Relaxed crystal structures

BaMgSc2Al2Si2O12 (C2), relaxed in r2SCAN:
{"group": "C2", "cell": {"a": 5.41, "b": 9.412, "c": 10.02, "beta": 99.75}, "sites": [["Ba", "2a", 0, 0.5006, 0], ["Mg", "2b", 0, -0.0019, 0.5], ["Sc", "2b", 0, 0.3493, 0.5], ["Sc", "2b", 0, 0.6579, 0.5], ["Si", "4c", 0.0684, 0.1663, 0.2134], ["Al", "4c", 0.0703, 0.8333, 0.2182], ["O", "4c", 0.0151, 0.006, 0.1537], ["O", "4c", 0.3091, 0.2284, 0.1536], ["O", "4c", 0.3274, 0.7646, 0.1528], ["O", "4c", 0.1223, 0.1675, 0.3791], ["O", "4c", 0.1311, 0.8321, 0.3928], ["O", "4c", 0.1385, 0.5032, 0.398]]}

BaSc2Si2O8 (R-3), relaxed in r2SCAN:
{"group": "R-3", "cell": {"a": 5.035, "c": 23.667}, "sites": [["Ba", "3a", 0, 0, 0], ["Sc", "6c", 0, 0, 0.1738], ["Si", "6c", 0, 0, 0.4252], ["O", "6c", 0, 0, 0.3589], ["O", "18f", 0.0327, 0.3495, 0.1178]]}

Na2MgSc4Si8O24 (C2/m), relaxed in r2SCAN:
{"group": "C2/m", "cell": {"a": 9.888, "b": 18.324, "c": 5.354, "beta": 103.64}, "sites": [["Na", "4h", 0, 0.2802, 0.5], ["Mg", "2a", 0, 0, 0], ["Sc", "4h", 0, 0.0802, 0.5], ["Sc", "4g", 0, 0.184, 0], ["Si", "8j", 0.2855, 0.0839, 0.2844], ["Si", "8j", 0.2916, 0.1673, 0.7927], ["O", "8j", 0.116, 0.0887, 0.2092], ["O", "8j", 0.1219, 0.1689, 0.7264], ["O", "4i", 0.099, 0, 0.7161], ["O", "8j", 0.3646, 0.2455, 0.7979], ["O", "8j", 0.3479, 0.1283, 0.0745], ["O", "8j", 0.3425, 0.1213, 0.5658], ["O", "4i", 0.3355, 0, 0.2961]]}

LaScSiO (P4/nmm), relaxed in r2SCAN:
{"group": "P4/nmm", "origin": 2, "cell": {"a": 4.386, "c": 9.052}, "sites": [["La", "2c", 0.25, 0.25, 0.1175], ["Sc", "2b", 0.75, 0.25, 0.5], ["Si", "2c", 0.25, 0.25, 0.6712], ["O", "2a", 0.75, 0.25, 0]]}

Li2MgSc4Si8O24 (C2/m), relaxed in r2SCAN:
{"group": "C2/m", "cell": {"a": 9.563, "b": 18.289, "c": 5.357, "beta": 101.56}, "sites": [["Li", "4h", 0, 0.2511, 0.5], ["Mg", "2a", 0, 0, 0], ["Sc", "4h", 0, 0.0801, 0.5], ["Sc", "4g", 0, 0.1845, 0], ["Si", "8j", 0.2923, 0.0841, 0.2648], ["Si", "8j", 0.2998, 0.1674, 0.7708], ["O", "8j", 0.1177, 0.089, 0.2004], ["O", "8j", 0.1248, 0.1715, 0.7177], ["O", "4i", 0.1015, 0, 0.7083], ["O", "8j", 0.3772, 0.2453, 0.769], ["O", "8j", 0.3528, 0.1295, 0.0501], ["O", "8j", 0.3481, 0.1194, 0.5448], ["O", "4i", 0.3427, 0, 0.2668]]}

Li2PdSc4Si8O24 (P-1), relaxed in r2SCAN:
{"group": "P-1", "cell": {"a": 9.628, "b": 10.215, "c": 5.348, "alpha": 95.72, "beta": 100.55, "gamma": 64.43}, "sites": [["Pd", "1a", 0, 0, 0], ["Li", "2i", 0.7595, 0.5238, 0.5182], ["Sc", "2i", 0.9037, 0.1641, 0.486], ["Sc", "2i", 0.798, 0.3755, -0.0175], ["Si", "2i", 0.1934, 0.1738, 0.2418], ["Si", "2i", 0.3869, 0.8359, 0.2988], ["Si", "2i", 0.1189, 0.3411, 0.7539], ["Si", "2i", 0.4754, 0.684, 0.7979], ["O", "2i", 0.0142, 0.1839, 0.1869], ["O", "2i", 0.2458, 0.786, 0.2557], ["O", "2i", 0.943, 0.348, 0.7036], ["O", "2i", 0.3077, 0.6715, 0.7509], ["O", "2i", 0.0939, 0.0174, 0.7012], ["O", "2i", 0.1269, 0.4957, 0.7776], ["O", "2i", 0.6244, 0.5324, 0.7729], ["O", "2i", 0.214, 0.2499, 0.011], ["O", "2i", 0.497, 0.7524, 0.0858], ["O", "2i", 0.2052, 0.2652, 0.5052], ["O", "2i", 0.4753, 0.7906, 0.5873], ["O", "2i", 0.3226, 0.0094, 0.274]]}

Li2MgSc4Ge2Si6O24 (P-1), relaxed in r2SCAN:
{"group": "P-1", "cell": {"a": 9.562, "b": 10.381, "c": 5.395, "alpha": 95.58, "beta": 102.06, "gamma": 62.39}, "sites": [["Mg", "1a", 0, 0, 0], ["Li", "2i", 0.7526, 0.4992, 0.5045], ["Sc", "2i", 0.9182, 0.1592, 0.5018], ["Sc", "2i", 0.8164, 0.3671, 0.003], ["Ge", "2i", 0.2168, 0.1663, 0.2757], ["Si", "2i", 0.3825, 0.8253, 0.2656], ["Si", "2i", 0.1326, 0.3394, 0.7805], ["Si", "2i", 0.469, 0.6601, 0.7702], ["O", "2i", 0.0243, 0.1761, 0.202], ["O", "2i", 0.208, 0.8235, 0.2011], ["O", "2i", 0.9566, 0.3402, 0.7249], ["O", "2i", 0.2957, 0.6557, 0.7147], ["O", "2i", 0.1015, 0.0006, 0.7088], ["O", "2i", 0.1254, 0.4964, 0.7628], ["O", "2i", 0.6233, 0.5044, 0.7678], ["O", "2i", 0.2256, 0.2777, 0.0671], ["O", "2i", 0.4854, 0.731, 0.0522], ["O", "2i", 0.2427, 0.2338, 0.5793], ["O", "2i", 0.4699, 0.7561, 0.5471], ["O", "2i", 0.3627, 0.9886, 0.2633]]}

Li2MgSc4Ge2Si6O24 (P-1), relaxed in PBE0:
{"group": "P-1", "cell": {"a": 9.616, "b": 10.405, "c": 5.402, "alpha": 95.41, "beta": 101.67, "gamma": 62.24}, "sites": [["Mg", "1a", 0, 0, 0], ["Li", "2i", 0.753, 0.4982, 0.5035], ["Sc", "2i", 0.9183, 0.1592, 0.5011], ["Sc", "2i", 0.8158, 0.3688, 0.0023], ["Ge", "2i", 0.2137, 0.1665, 0.2713], ["Si", "2i", 0.3795, 0.8247, 0.2635], ["Si", "2i", 0.1312, 0.3394, 0.7768], ["Si", "2i", 0.4675, 0.6602, 0.7688], ["O", "2i", 0.0222, 0.1778, 0.2009], ["O", "2i", 0.2073, 0.8213, 0.2009], ["O", "2i", 0.956, 0.3411, 0.724], ["O", "2i", 0.2959, 0.6548, 0.7156], ["O", "2i", 0.0989, 0.0007, 0.7072], ["O", "2i", 0.1265, 0.4954, 0.7647], ["O", "2i", 0.6237, 0.5064, 0.7688], ["O", "2i", 0.225, 0.2735, 0.0587], ["O", "2i", 0.4815, 0.7327, 0.0484], ["O", "2i", 0.2383, 0.2365, 0.571], ["O", "2i", 0.4667, 0.7553, 0.5433], ["O", "2i", 0.3573, 0.9882, 0.263]]}

Li2MgSc4Si8O24 (C2/m), relaxed in PBEsol:
{"group": "C2/m", "cell": {"a": 9.59, "b": 18.284, "c": 5.362, "beta": 101.52}, "sites": [["Li", "4h", 0, 0.2509, 0.5], ["Mg", "2a", 0, 0, 0], ["Sc", "4h", 0, 0.0799, 0.5], ["Sc", "4g", 0, 0.1845, 0], ["Si", "8j", 0.2911, 0.0844, 0.2648], ["Si", "8j", 0.2988, 0.1678, 0.7711], ["O", "8j", 0.1163, 0.0893, 0.2004], ["O", "8j", 0.1236, 0.1716, 0.718], ["O", "4i", 0.1008, 0, 0.7068], ["O", "8j", 0.3769, 0.246, 0.7692], ["O", "8j", 0.3531, 0.1299, 0.051], ["O", "8j", 0.3483, 0.1195, 0.5456], ["O", "4i", 0.3421, 0, 0.2661]]}
